Relaxed structures: F-43m InP(110) on I4mm BaSrTi2O6(110) [perovskite (100)]

4 cells of InP(110) on 3 of BaSrTi2O6(110), with [1-10] along [001]; the film is strained by +0.5% and −4.8% in the plane and +1.2% along its normal. The learned potential PET-MAD placed the film on the substrate, for up to three pairs of terminations. DFT then relaxed up to 6 Å on each side of the interface, with the rest of the substrate held and the rest of the film rigid, and the same atoms of each slab alone.

The strained slab of F-43m InP(110) alone (44 In and 44 P atoms), relaxed in r2SCAN+rVV10:
88
Lattice="-5.6204 5.5914 0 -5.5338 -11.1829 0 0 0 34.56" pbc="T T F"
P -6.038 -8.732 6.501
P -8.848 -5.937 6.501
P -4.676 -1.743 6.501
P -7.486 1.052 6.501
In -6.518 -6.405 7.201
In -9.328 -3.61 7.201
In -2.346 -2.212 7.201
In -5.156 0.584 7.201
In -6.895 -9.594 8.756
In -9.705 -6.799 8.756
In -2.723 -5.401 8.756
In -5.533 -2.605 8.756
P -5.219 -5.1 8.893
P -8.029 -2.304 8.893
P -1.047 -0.906 8.892
P -3.857 1.89 8.892
P -5.925 -8.616 10.933
P -8.735 -5.821 10.932
P -4.563 -1.627 10.933
P -7.373 1.169 10.933
In -6.236 -6.119 10.996
In -9.046 -3.323 10.996
In -2.064 -1.925 10.996
In -4.874 0.871 10.996
In -6.901 -9.594 13.068
In -9.711 -6.799 13.068
In -2.729 -5.401 13.068
P -5.221 -5.096 13.068
In -5.539 -2.605 13.068
P -8.032 -2.3 13.068
P -1.05 -0.902 13.068
P -3.86 1.893 13.068
P -5.902 -8.591 15.174
In -6.22 -6.1 15.174
P -8.713 -5.795 15.174
In -9.03 -3.304 15.174
In -2.048 -1.906 15.174
P -4.541 -1.601 15.174
In -4.858 0.89 15.174
P -7.351 1.194 15.174
In -6.901 -9.594 17.28
In -9.711 -6.799 17.28
In -2.729 -5.401 17.28
P -5.221 -5.096 17.28
In -5.539 -2.605 17.28
P -8.032 -2.3 17.28
P -1.05 -0.902 17.28
P -3.86 1.893 17.28
P -5.902 -8.591 19.386
In -6.22 -6.1 19.386
P -8.713 -5.795 19.386
In -9.03 -3.304 19.386
In -2.048 -1.906 19.386
P -4.541 -1.601 19.386
In -4.858 0.89 19.386
P -7.351 1.194 19.386
In -6.901 -9.594 21.491
In -9.711 -6.799 21.491
In -2.729 -5.401 21.491
P -5.221 -5.096 21.491
In -5.539 -2.605 21.491
P -8.032 -2.3 21.491
P -1.05 -0.902 21.491
P -3.86 1.893 21.491
P -5.923 -8.617 23.621
In -6.234 -6.119 23.558
P -8.733 -5.821 23.621
In -9.044 -3.323 23.558
In -2.062 -1.925 23.558
P -4.561 -1.627 23.621
In -4.872 0.871 23.558
P -7.371 1.168 23.621
P -5.219 -5.108 25.666
P -8.029 -2.312 25.666
P -1.047 -0.914 25.666
P -3.857 1.881 25.666
In -6.898 -9.606 25.789
In -9.709 -6.81 25.789
In -2.726 -5.412 25.789
In -5.537 -2.616 25.789
In -6.515 -6.407 27.35
In -9.325 -3.611 27.35
In -2.343 -2.213 27.35
In -5.153 0.583 27.35
P -6.03 -8.731 28.046
P -8.84 -5.935 28.046
P -4.668 -1.741 28.046
P -7.478 1.054 28.046

The interface (15 Ba, 44 In, 90 O, 44 P, 15 Sr and 30 Ti atoms), relaxed in r2SCAN+rVV10:
238
Lattice="-5.6204 5.5914 0 -5.5338 -11.1829 0 0 0 56" pbc="T T F"
O -4.268 -6.975 7.039
O -7.103 -4.157 7.044
O -4.297 -1.383 7.039
O -7.131 1.434 7.044
O -1.54 1.434 7.044
O -4.326 4.208 7.039
O -7.096 -6.94 7.057
O -9.871 -4.115 7.051
O -4.28 -4.116 7.051
O -7.125 -1.349 7.057
O -1.533 -1.349 7.057
O -4.309 1.476 7.051
Ti -5.477 -8.357 7.155
Ti -8.295 -5.561 7.157
Ti -5.505 -2.766 7.155
Ti -8.323 0.03 7.157
Ti -2.732 0.03 7.157
Ti -5.534 2.826 7.155
Sr -8.325 -8.354 8.878
Sr -8.354 -2.763 8.878
Sr -2.762 -2.763 8.878
Ba -5.541 -11.15 8.958
O -5.625 -8.346 9.014
Ba -5.57 -5.558 8.958
O -8.423 -5.55 9.015
O -2.831 -5.55 9.015
O -5.653 -2.755 9.014
Ba -5.599 0.033 8.958
O -2.86 0.042 9.015
O -5.682 2.837 9.014
Ti -5.5 -8.37 11.008
O -7.037 -6.927 10.987
O -4.242 -6.95 10.997
Ti -8.309 -5.572 11.008
O -7.051 -4.156 10.981
O -9.859 -4.144 10.999
O -4.267 -4.144 10.999
Ti -5.529 -2.779 11.008
O -4.271 -1.358 10.997
O -7.066 -1.336 10.987
O -1.474 -1.336 10.987
Ti -8.337 0.019 11.008
Ti -2.746 0.019 11.008
O -7.079 1.436 10.981
O -4.296 1.448 10.999
O -1.488 1.436 10.981
Ti -5.557 2.813 11.008
O -4.3 4.233 10.997
O -5.597 -8.331 12.953
Sr -5.57 -5.584 12.953
O -8.415 -5.543 12.953
O -2.823 -5.543 12.953
Ba -8.397 -2.772 12.953
Ba -2.805 -2.772 12.953
O -5.626 -2.74 12.953
Sr -5.599 0.007 12.953
O -2.852 0.049 12.953
Sr -0.007 0.007 12.953
Ba -2.834 2.819 12.953
O -5.655 2.852 12.953
Ti -5.547 -8.388 14.925
O -7.013 -6.93 14.925
O -4.21 -6.937 14.92
Ti -8.357 -5.593 14.925
O -9.823 -4.134 14.925
O -7.02 -4.141 14.93
O -4.231 -4.134 14.925
Ti -5.576 -2.797 14.925
O -7.042 -1.339 14.925
O -4.239 -1.346 14.92
O -1.45 -1.339 14.925
Ti -8.386 -0.001 14.925
Ti -2.795 -0.001 14.925
O -7.049 1.45 14.93
O -4.26 1.457 14.925
O -1.458 1.45 14.93
Ti -5.605 2.795 14.925
O -4.268 4.246 14.92
O -5.605 -8.338 16.897
Ba -5.586 -5.568 16.897
O -8.408 -5.536 16.897
O -2.816 -5.536 16.897
Sr -8.38 -2.789 16.897
Sr -2.788 -2.789 16.897
O -5.633 -2.747 16.897
Ba -5.615 0.024 16.897
Ba -0.024 0.024 16.897
O -2.845 0.056 16.897
O -5.662 2.845 16.897
Sr -2.817 2.803 16.897
Ti -5.547 -8.388 18.869
O -7.013 -6.93 18.869
O -4.21 -6.937 18.874
Ti -8.357 -5.593 18.869
O -9.823 -4.134 18.869
O -7.02 -4.141 18.864
O -4.231 -4.134 18.869
Ti -5.576 -2.797 18.869
O -7.042 -1.339 18.869
O -4.239 -1.346 18.874
O -1.45 -1.339 18.869
Ti -8.386 -0.001 18.869
Ti -2.795 -0.001 18.869
O -7.049 1.45 18.864
O -4.26 1.457 18.869
O -1.458 1.45 18.864
Ti -5.605 2.795 18.869
O -4.268 4.246 18.874
O -5.558 -8.283 20.801
Sr -5.668 -5.66 20.83
O -8.352 -5.508 20.802
Ba -8.439 -2.804 20.84
Ba -2.772 -2.73 20.844
O -2.884 0.016 20.794
Sr -0.039 0.001 20.831
Sr -5.524 0.107 20.838
O -5.684 2.808 20.793
Ba -2.852 2.815 20.811
O -2.794 -5.554 20.914
O -5.626 -2.733 20.911
O -6.968 -9.753 22.727
O -9.803 -6.932 22.728
O -6.985 -6.931 22.761
Ti -2.772 -5.567 22.757
O -9.805 -4.146 22.797
Ti -5.586 -2.769 22.752
O -1.442 -1.357 22.821
O -4.262 1.43 22.777
Ti -5.638 -8.401 22.875
O -4.14 -6.897 22.932
Ti -8.44 -5.611 22.876
O -6.969 -4.078 22.939
O -4.203 -4.116 22.946
O -4.263 -1.366 22.904
Ti -2.843 0.013 22.901
O -7.065 1.421 22.91
Ti -5.654 2.807 22.903
O -7.027 -1.337 23.018
Sr -8.478 -2.819 24.576
Sr -2.883 2.795 24.602
O -5.685 -8.394 24.701
O -8.451 -5.64 24.702
O -2.799 0.15 24.7
O -5.548 2.88 24.702
Ba -5.634 -5.585 24.766
Sr -2.836 -2.782 24.772
Ba -0.046 0.029 24.805
Ba -5.612 0.048 24.976
O -2.718 -5.302 25.37
O -5.354 -2.659 25.383
In -3.064 -5.779 27.435
In -5.837 -3.013 27.44
P -8.324 -2.669 27.539
P -3.996 1.69 27.533
P -1.248 -1.169 27.585
P -5.519 -5.468 27.768
In -1.71 1.167 28.302
In -4.53 3.974 28.301
P -4.729 -1.834 29.566
P -7.515 0.935 29.562
In -2.248 -2.177 29.741
In -5.021 0.659 29.71
In -9.073 -3.417 29.781
In -6.306 -6.257 29.946
P -5.958 -8.751 29.971
P -8.802 -5.921 29.971
In -2.788 -5.55 31.813
In -5.621 -2.733 31.814
P -8.121 -2.457 31.916
P -1.229 -1.152 31.862
P -4.022 1.662 31.857
P -5.28 -5.223 31.982
In -1.527 1.342 31.974
In -4.354 4.155 31.974
P -6.024 -8.78 34.005
In -6.342 -6.289 34.005
P -8.834 -5.984 34.005
In -9.152 -3.493 34.005
In -2.17 -2.095 34.005
P -4.662 -1.791 34.005
In -4.98 0.7 34.005
P -7.472 1.005 34.005
In -2.85 -5.59 36.111
P -5.343 -5.285 36.111
In -5.661 -2.794 36.111
P -8.153 -2.49 36.111
P -1.171 -1.092 36.111
In -1.489 1.399 36.111
P -3.981 1.704 36.111
In -4.299 4.195 36.111
P -6.024 -8.78 38.217
In -6.342 -6.289 38.217
P -8.834 -5.984 38.217
In -9.152 -3.493 38.217
In -2.17 -2.095 38.217
P -4.662 -1.791 38.217
In -4.98 0.7 38.217
P -7.472 1.005 38.217
In -2.85 -5.59 40.323
P -5.343 -5.285 40.323
In -5.661 -2.794 40.323
P -8.153 -2.49 40.323
P -1.171 -1.092 40.323
In -1.489 1.399 40.323
P -3.981 1.704 40.323
In -4.299 4.195 40.323
P -6.024 -8.78 42.428
In -6.342 -6.289 42.428
P -8.834 -5.984 42.428
In -9.152 -3.493 42.428
In -2.17 -2.095 42.428
P -4.662 -1.791 42.428
In -4.98 0.7 42.428
P -7.472 1.005 42.428
In -2.864 -5.609 44.495
In -5.674 -2.813 44.495
In -1.502 1.38 44.495
In -4.312 4.176 44.495
P -5.363 -5.311 44.558
P -8.173 -2.516 44.558
P -1.191 -1.118 44.558
P -4.001 1.678 44.558
P -6.021 -8.792 46.603
P -8.832 -5.996 46.603
P -4.66 -1.802 46.603
P -7.47 0.993 46.603
In -6.339 -6.3 46.726
In -9.149 -3.505 46.726
In -2.167 -2.107 46.726
In -4.977 0.689 46.726
In -3.145 -5.897 48.287
In -5.955 -3.101 48.287
In -1.783 1.092 48.287
In -4.593 3.888 48.287
P -5.47 -5.425 48.983
P -8.28 -2.63 48.983
P -1.298 -1.232 48.983
P -4.108 1.564 48.983
